Relaxed structures: amorphous As25Se44S24Te7

A learned potential made each cell by melting and quenching, and DFT then relaxed it at 0 K.

A cell of the glass, with its volume free (As24S23Se43Te7), relaxed in r2SCAN+rVV10:
97
Lattice="14.1241 0 0 0 14.1241 0 0 0 14.1241" pbc="T T T"
As 6.93 3.4 0.06
As 1.712 9.44 0.42
S 6.015 0.001 0.46
S 2.593 5.406 0.493
Se 8.944 12.193 0.51
Se 7.574 6.985 0.887
As 12.873 1.531 1.035
As 4.267 12.766 1.024
S 0.358 7.949 1.508
Se 10.742 9.317 1.474
As 8.452 10.181 1.765
Se 4.31 8.328 1.921
Se 13.494 4.913 2.066
Se 10.472 13.037 2.062
As 1.154 13.072 2.221
As 1.477 6.116 2.326
S 5.723 11.563 2.374
As 11.962 11.086 2.464
S 3.163 14.112 2.463
Te 8.271 1.623 2.837
Se 6.009 7 2.76
S 13.922 0.654 2.888
Se 9.563 5.22 2.967
S 4.434 10.194 3.155
Se 10.314 3.056 3.416
Se 2.063 2.971 4.071
As 13.831 3.656 4.105
S 0.929 11.969 4.175
S 5.563 0.423 4.725
Se 8.974 11.585 4.667
Se 11.28 11.159 4.815
As 9.966 8.184 4.937
Se 8.811 6.066 5.073
As 7.651 1.191 5.345
Se 3.224 4.623 5.301
Se 13.883 5.65 5.439
Se 8.009 9.503 5.437
S 7.057 3.366 5.547
Se 2.083 8.572 5.524
Se 5.484 12.522 5.571
Se 11.5 0.539 5.953
Te 1.264 13.584 5.968
Se 5.481 7.105 6.454
Te 4.135 9.288 6.839
Se 12.633 2.378 7.028
Te 1.499 4.888 7.134
Se 13.529 10.424 7.064
Se 10.863 7.742 7.159
As 0.485 8.267 7.32
S 2.421 12.111 7.452
Se 4.557 12.751 7.731
Se 10.845 13.346 7.725
Se 6.932 3.73 7.755
As 5.614 1.663 8.055
Se 11.524 9.762 8.15
S 3.454 2.283 8.444
As 6.696 7.032 8.535
Te 8.594 0.093 8.708
Se 6.721 9.543 8.752
As 13.171 1.138 9.017
S 12.962 5.345 9.207
Se 1.927 8.55 9.225
Te 9.626 2.596 9.32
S 0.679 2.59 9.733
Se 4.773 6.454 9.833
S 9.577 5.692 10.235
As 11.569 6.867 10.246
As 8.702 11.438 10.322
Se 6.016 1.335 10.391
S 11.579 1.86 10.525
S 2.851 13.676 10.482
As 3.62 1.707 10.648
S 0.117 8.463 10.561
Se 5.36 10.094 10.589
S 12.913 11.756 10.798
As 13.798 4.212 10.978
Se 1.977 5.11 11.176
Se 9.91 9.546 11.294
As 0.582 10.528 11.427
S 10.011 12.923 11.406
Se 6.777 11.576 11.844
Se 6.955 4.394 11.96
Te 5.768 6.676 12.159
As 0.111 0.47 12.257
As 11.26 11.248 12.35
As 9.548 5.759 12.491
S 11.788 6.51 12.484
Se 2.225 13.396 12.572
S 2.673 8.252 12.864
As 1.292 6.428 13.052
Se 8.768 1.999 13.438
Se 10.421 3.689 13.485
S 13.935 10.225 13.549
Se 0.527 2.34 13.746
Se 5.051 1.845 13.765
Se 12.732 13.623 13.86
Se 7.423 9.085 13.971

A cell of the glass, with its volume free (As26S25Se45Te7), relaxed in r2SCAN+rVV10:
103
Lattice="14.4118 0 0 0 14.4118 0 0 0 14.4118" pbc="T T T"
S 13.476 7.238 0.171
As 7.574 10.138 0.272
As 11.518 6.026 0.409
Se 5.344 6.24 0.478
Se 10.011 7.856 0.887
Se 8.484 3.985 1.07
Se 3.957 13.497 1.225
S 12.547 10.709 1.419
S 10.054 13.176 1.412
Te 4.981 1.351 1.57
Se 13.526 0.272 1.728
Te 12.795 3.058 1.892
Se 5.858 10.374 1.965
Se 7.392 0.609 2.147
S 11.953 5.452 2.525
As 10.659 11.224 2.556
Te 0.916 5.293 2.705
S 2.631 7.042 2.71
Se 2.355 3.203 2.802
As 13.336 9.218 2.924
As 8.047 2.758 3.117
As 6.228 8.352 3.201
Se 6.023 4.098 3.28
Se 3.797 12.579 3.408
Se 0.963 10.36 3.558
Se 11.416 1.938 3.806
S 8.204 8.872 4.293
As 8.869 6.723 4.424
Se 11.793 12.326 4.387
As 2.153 13.928 4.517
As 10.164 3.742 4.724
Se 7.489 12.306 4.664
Se 4.557 9.182 4.765
As 3.018 7.312 4.9
Se 12.072 10.019 4.901
S 3.603 1.135 5.176
As 2.295 2.994 5.202
As 9.06 14.09 5.271
S 5.311 3.855 5.363
Se 0.055 2.092 5.524
Te 1.083 8.952 5.659
As 5.782 6.05 5.766
Te 11.103 7.367 5.754
Se 7.548 1.426 6.017
Se 11.888 4.965 6.302
S 7.954 5.943 6.379
Se 2.467 12.564 6.486
S 7.224 11.345 6.621
Se 9.425 2.608 6.75
As 9.523 11.245 6.937
As 4.616 13.393 7.249
S 9.597 13.451 7.363
Se 1.351 5.734 7.742
Se 13.186 11.546 7.704
Se 0.18 2.287 7.893
S 5.075 6.267 7.953
Se 3.472 4.809 8.309
As 4.809 10.006 8.293
As 8.144 8.751 8.418
As 12.609 13.954 8.487
Se 4.184 1.001 8.555
S 0.372 0.274 8.716
Se 11.274 4.79 8.801
S 4.611 12.12 9.145
Se 9.647 10.485 9.207
As 1.579 11.003 9.338
Se 13.848 9.998 9.369
Se 10.968 6.941 9.493
S 11.5 1.689 9.555
Se 0.331 6.531 9.707
Se 3.006 9.106 9.689
S 6.371 9.272 9.742
S 8.79 7.124 9.89
As 5.906 0.61 10.158
S 6.239 2.845 10.216
Se 12.179 12.918 10.585
Se 14.058 4.566 10.869
As 11.292 0.62 11.434
Se 5.918 6.17 11.368
S 2.532 14.28 11.475
As 3.519 6.204 11.76
Te 2.208 11.801 11.951
S 8.776 4.56 12.12
Se 4.513 0.308 12.266
Se 13.425 1.647 12.27
Se 3.059 3.886 12.342
As 6.809 3.295 12.386
As 13.547 8.103 12.475
Se 11.757 9.765 12.493
S 10.34 3.359 12.634
Se 9.087 12.232 12.585
Se 0.927 4.727 12.846
S 7.814 1.325 12.921
Se 10.065 8.236 12.946
S 6.334 9.22 13.035
Se 1.052 9.368 13.14
As 6.987 7.077 13.339
Se 0.326 12.231 13.642
Se 3.472 7.254 13.922
S 7.368 12.274 13.886
Te 0.448 0.484 14.029
S 10.793 13.122 13.993
As 9.454 2.062 14.303

A cell of the glass, with its volume free (As24S23Se43Te7), relaxed in r2SCAN+rVV10:
97
Lattice="14.2251 0 0 0 14.2251 0 0 0 14.2251" pbc="T T T"
As 5.084 9.952 0.032
Te 4.041 4.38 0.246
Se 5.479 12.349 0.17
Se 0.404 5.287 0.29
S 11.644 11.739 0.316
S 9.275 6.591 0.543
Se 4.486 6.789 1.042
Se 7.217 9.318 1.095
Se 7.63 5.243 1.32
As 2.383 7.957 1.267
Se 3.665 9.947 1.972
Se 13.23 5.125 2.187
Se 5.206 3.244 2.315
As 11.756 12.662 2.385
S 2.199 1.822 2.551
Se 0.96 13.321 2.767
S 13.691 11.675 2.983
As 13.82 7.322 3.064
Se 8.483 12.194 3.076
As 0.128 1.334 3.346
S 1.835 7.226 3.341
S 6.226 0.048 3.427
Se 9.402 1.514 3.599
Se 10.459 11.041 3.632
As 3.258 3.599 3.666
As 7.485 5.65 3.663
Se 9.704 6.52 3.977
Se 6.111 7.742 3.953
S 5.112 12.689 4.112
As 8.138 14.016 4.687
S 7.636 8.868 5.103
Se 2.295 11.429 5.249
Se 13.225 6.702 5.275
As 3.359 13.618 5.274
S 4.261 2.617 5.422
As 9.284 3.283 5.368
Se 11.641 3.702 5.671
Se 0.467 1.33 5.764
Se 0.844 3.656 5.948
Se 12.815 9.026 5.909
Se 8.857 7.284 6.051
Te 12.45 12.26 6.18
As 11.531 1.395 6.475
Se 3.638 9.945 6.52
Se 3.276 5.758 7.028
As 9.432 10.621 6.988
As 2.935 3.387 7.139
S 10.267 12.71 7.136
As 6.18 0.55 7.308
Se 9.296 1.915 7.333
Se 7.136 11.296 7.482
Se 4.04 13.699 7.613
Se 6.748 4.249 7.872
S 13.261 8.907 8.037
Se 5.979 7.642 8.12
S 2.263 9.293 8.076
Te 13.851 13.241 8.342
Se 12.446 1.171 8.689
Se 7.456 13.253 8.744
As 4.942 5.617 8.804
As 11.357 7.917 8.786
Se 6.175 2.263 9.058
Se 9.929 9.825 9.203
Se 0.11 5.84 9.576
As 2.653 10.946 9.62
Se 0.657 3.604 9.981
As 6.913 8.296 10.28
S 8.802 6.988 10.618
S 9.429 3.688 10.657
S 2.769 3.885 10.793
S 4.339 10.158 10.808
S 12.067 8.123 10.926
S 0.854 10.173 10.899
Se 5.03 0.291 11.094
S 1.067 0.563 11.285
Se 10.309 12.758 11.341
As 12.744 6.024 11.428
Te 3.266 7.853 11.354
As 8.848 1.719 11.63
S 12.354 13.21 11.71
As 8.364 5.203 11.934
Se 5.658 7.078 11.912
As 2.45 13.037 12.017
Te 6.512 12.671 12.067
S 2.59 5.36 12.162
As 12.39 1.268 12.293
Se 5.253 2.369 12.388
Se 1.138 11.182 12.866
Te 8.533 9.841 13.236
As 1.32 1.686 13.253
Se 13.88 7.13 13.254
Se 7.301 2.156 13.45
S 10.134 5.362 13.416
Se 10.362 1.47 13.557
Te 9.426 12.466 13.85
Se 2.748 14.161 14.113
S 13.533 1.063 14.207

A cell of the glass, with its volume free (As26S25Se45Te7), relaxed in r2SCAN+rVV10:
103
Lattice="14.3874 0 0 0 14.3874 0 0 0 14.3874" pbc="T T T"
S 8.405 8.965 0.196
As 9.164 1.162 0.414
Te 12.759 2.353 0.388
S 3.237 8.541 0.389
Se 9.203 12.368 0.386
S 5.884 11.366 0.934
As 13.933 12.489 0.875
S 3.747 2.364 0.976
S 1.114 14.103 0.97
As 5.278 7.689 1.128
Se 7.032 1.874 1.165
As 1.597 3.002 1.364
Se 10.58 2.884 1.629
S 1.888 5.236 1.565
As 8.011 10.731 1.582
As 2.933 12.891 1.742
As 14.085 5.722 1.916
Se 5.117 5.528 2.147
Se 11.276 7.272 2.061
As 12.964 9.034 2.232
S 0.422 7.794 2.572
Se 12.346 13.136 2.654
Te 9.127 5.356 2.828
Se 3.815 0.04 3.417
S 1.959 11.613 3.378
Se 7.843 7.506 3.522
Te 7.639 2.948 3.591
Te 9.516 0.78 3.915
Se 4.15 8.547 3.949
Se 10.297 10.303 4.271
As 5.064 6.477 4.447
S 3.647 3.412 4.63
Se 12.447 9.403 4.576
Se 12.393 2.633 4.72
As 13.554 12.651 4.703
S 0.544 0.077 4.864
Te 0.149 4.066 4.985
As 2.466 13.18 4.99
S 3.155 5.228 5.276
As 9.227 8.369 5.3
Se 7.815 13.911 5.276
Se 13.513 6.248 5.691
Se 1.983 8.856 5.874
Se 11.738 13.61 6.01
Se 5.198 2.441 6.185
S 8.21 3.54 6.198
As 10.099 4.639 6.538
Se 7.681 9.834 6.461
Se 3.617 10.389 6.695
Se 11.605 2.771 6.914
S 6.313 8.267 7.242
Se 2.737 1.394 7.292
Se 10.987 11.771 7.323
Se 8.245 0.421 7.441
Se 0.225 9.57 7.356
Se 5.667 4.279 7.481
Te 0.257 1.033 7.936
S 5.238 12.981 8.018
Se 13.501 6.034 8.106
Se 7.613 6.822 8.295
As 1.852 4.079 8.742
As 7.456 12.914 8.666
Se 11.428 6.671 8.91
Se 10.036 4.743 8.986
As 3.332 10.566 9.093
Se 1.804 12.484 9.113
Te 4.018 0.177 9.405
Se 4.219 4.18 9.441
As 2.924 7.021 9.425
Se 1.378 9.108 9.366
S 10.976 12.579 9.373
Se 6.098 1.695 10.014
Se 0.793 2.38 10.088
S 12.466 9.617 10.168
S 1.366 5.696 10.335
As 12.869 11.829 10.452
As 7.059 7.359 10.634
Se 7.341 14.193 10.69
Se 7.339 4.997 11.173
S 9.067 8.171 11.256
Se 3.818 8.07 11.36
Se 1.428 12.834 11.533
Se 10.548 1.59 11.719
As 13.222 8.305 11.889
Se 6.678 10.805 11.861
Se 12.028 3.241 12.489
As 8.86 10.033 12.612
S 3.017 11.877 12.646
Se 11.663 11.991 12.562
S 3.874 4.673 12.709
S 8.71 2.158 12.821
Se 0.684 9.46 12.938
S 4.412 13.372 12.974
As 3.496 2.471 13.114
As 2.147 7.511 13.124
As 6.093 4.755 13.265
Se 1.099 2.882 13.354
S 11.661 8.879 13.432
S 6.283 6.945 13.594
As 6.579 12.577 13.553
S 12.712 13.591 13.648
Se 13.547 5.946 13.88
As 11.259 6.74 14.107

A cell of the glass, with its volume free (As24S23Se43Te7), relaxed in r2SCAN+rVV10:
97
Lattice="14.0866 0 0 0 14.0866 0 0 0 14.0866" pbc="T T T"
Se 6.76 1.929 0.106
S 6.837 5.578 0.265
Se 9.529 12.232 0.275
Te 13.402 9.352 0.402
Se 7.641 9.013 0.485
Se 1.715 11.789 0.634
Te 11.904 5.618 0.745
Se 12.696 2.751 1.44
Se 1.679 5.039 1.421
Te 7.8 3.743 1.539
Se 5.235 6.34 1.507
As 3.576 10.424 1.572
Se 12.626 13.021 1.643
As 8.974 10.481 1.816
Se 6.719 13.453 1.786
As 1.006 2.773 2.044
S 2.647 8.471 2.002
Se 4.204 2.182 2.287
As 0.549 12.126 2.729
S 8.772 6.677 2.83
As 3.665 13.936 2.788
Se 13.746 8.543 2.88
Te 6.738 7.919 2.998
Se 7.11 11.542 3.105
S 11.814 0.05 3.365
S 11.664 8.155 3.529
S 1.466 14.08 3.482
Se 7.703 1.347 3.757
Se 10.741 4.236 4.248
As 10.549 12.446 4.209
As 5.451 2.125 4.45
Se 0.84 3.058 4.452
Se 0.318 5.305 4.848
S 4.492 0.114 4.903
As 9.229 5.94 5.003
S 2.465 10.697 5.05
Se 12.413 11.333 5.243
S 7.351 4.769 5.309
Se 9.071 9.601 5.318
Se 6.235 6.66 5.441
As 1.559 8.692 5.58
As 11.472 9.171 5.602
As 7.576 13.923 5.692
As 12.242 5.206 5.883
Se 9.936 13.697 6.19
Se 0.756 13.687 6.635
Se 3.976 4.565 6.656
S 3.431 7.958 6.662
S 6.167 10.883 6.67
As 2.616 12.05 6.911
Se 7.047 1.589 7.197
S 2.903 2.739 7.317
Se 12.684 3.284 7.271
Se 0.208 9.407 7.388
As 8.275 10.481 7.455
Se 10.466 2.658 7.681
As 2.606 6.194 7.807
Se 5.122 0.267 8.51
As 5.329 9.812 8.53
S 1.754 10.671 8.467
S 12.565 12.211 8.5
S 0.917 0.355 8.685
Se 7.428 8.641 8.797
S 10.804 9.444 8.839
S 4.001 2.103 8.941
Se 9.414 4.406 8.882
S 12.435 6.544 9.275
As 10.778 11.536 9.715
Se 4.017 6.618 9.807
As 13.703 13.204 10.15
Te 3.551 12.642 10.159
Se 5.764 11.401 10.341
Se 11.957 0.77 10.634
As 11.584 8.188 10.623
S 12.543 5.064 10.668
Se 2.816 8.402 10.732
Se 6.252 3.818 10.808
Se 7.277 5.927 10.897
As 10.481 4.002 10.976
S 13.367 9.551 11.059
Se 2.415 4.081 11.191
As 2.044 1.685 11.408
Se 8.139 14.061 11.546
Se 11.853 10.939 11.88
Se 9.223 5.683 12.233
Se 4.273 1.397 12.306
As 4.503 3.81 12.503
As 7.834 11.887 12.703
S 11.831 0.433 12.804
S 8.688 1.434 13.055
As 13.104 2.298 13.137
Te 2.669 7.879 13.358
Se 4.242 9.909 13.379
S 1.053 1.357 13.452
Te 0.216 5.351 13.452
Se 5.77 12.506 13.846
Se 11.297 8.074 14.025

A cell of the glass, with its volume free (As26S25Se45Te7), relaxed in r2SCAN+rVV10:
103
Lattice="14.4415 0 0 0 14.4415 0 0 0 14.4415" pbc="T T T"
As 3.41 3.612 0.137
Se 6.022 7.751 0.143
Se 0.984 4.079 0.261
S 11.934 7.891 0.369
As 6.202 10.15 0.412
Se 6.573 3.408 0.526
Se 3.068 1.328 0.914
Te 12.439 1.265 0.87
Se 6.823 1.12 1.008
Se 10.215 4.825 0.96
As 2.769 10.188 1.034
As 12.484 5.811 1.053
S 7.743 7.082 1.338
Se 12.168 11.407 1.618
Se 8.22 12.35 1.596
Se 2.755 12.542 1.58
Se 1.208 7.394 1.916
S 3.734 4.732 2.092
As 1.498 5.028 2.4
S 10.433 3.432 2.643
S 5.613 10.062 2.59
S 14.105 1.783 2.702
Te 12.161 9.067 2.668
Se 9.528 13.875 2.821
As 0.78 12.883 2.991
Se 7.02 6.09 3.178
S 12.581 6.033 3.327
As 7.009 11.544 3.576
As 11.023 12.185 3.664
As 10.513 5.271 4.013
Se 1.295 10.686 3.981
Se 5.532 13.409 4.076
As 12.675 1.483 4.38
Se 3.84 7.92 4.445
Se 9.173 8.852 4.378
As 1.85 1.681 4.638
S 1.973 13.881 4.647
Se 12.693 13.458 4.855
Te 13.63 9.79 5.036
As 7.685 7.175 5.252
S 8.503 3.02 5.801
S 11.595 4.587 5.897
S 6.745 13.61 5.902
Se 2.131 7.384 5.959
Te 5.703 8.774 5.991
Se 14.32 2.006 6.069
S 3.37 1.819 6.329
As 2.37 5.049 6.502
As 10.143 9.539 6.539
Se 3.866 11.867 6.483
S 9.589 11.748 6.737
As 6.959 2.036 7.214
As 9.925 3.951 7.3
S 0.606 11.676 7.317
Se 11.436 12.398 7.737
As 5.696 12.683 7.754
As 2.738 0.312 7.923
S 8.419 9.072 7.926
As 2.488 10.461 7.923
Se 11.256 2.032 7.992
Se 0.529 5.34 8.03
As 5.847 5.388 7.963
S 8.205 0.411 8.293
S 3.687 4.872 8.376
Se 8.891 6.943 8.493
S 4.827 0.119 8.773
Se 13.537 9.19 8.866
S 14.403 12.645 8.965
Se 6.94 3.533 9.11
As 14.156 1.677 9.368
Se 9.709 1.314 9.62
As 1.669 6.868 9.591
Se 2.096 1.765 9.802
Se 5.617 6.721 9.946
S 11.167 11.715 9.881
Se 2.918 10.829 10.24
As 13.296 11.077 10.343
Se 7.893 6.89 10.59
Se 14.072 7.657 10.592
Se 13.776 3.691 10.654
Se 7.562 12.428 10.722
S 3.18 12.938 11.001
Se 13.339 0.103 11.068
Te 9.975 4.436 11.135
Se 10.86 8.549 11.359
Se 2.038 5.43 11.52
Se 7.229 10.248 11.634
Se 11.89 2.984 11.982
Se 4.817 1.568 12.248
Te 6.793 3.194 12.449
Se 11.173 6.435 12.382
S 7.729 13.69 12.465
As 0.648 0.513 12.646
S 1.989 13.053 12.642
Se 3.012 7.103 12.842
Te 9.363 9.867 12.948
Se 9.948 13.671 13.031
S 10.176 1.287 13.57
S 4.254 10.507 13.755
As 0.869 7.543 13.953
Se 0.838 9.96 14.035
As 4.911 0.217 14.284
Se 13.759 13.787 14.328
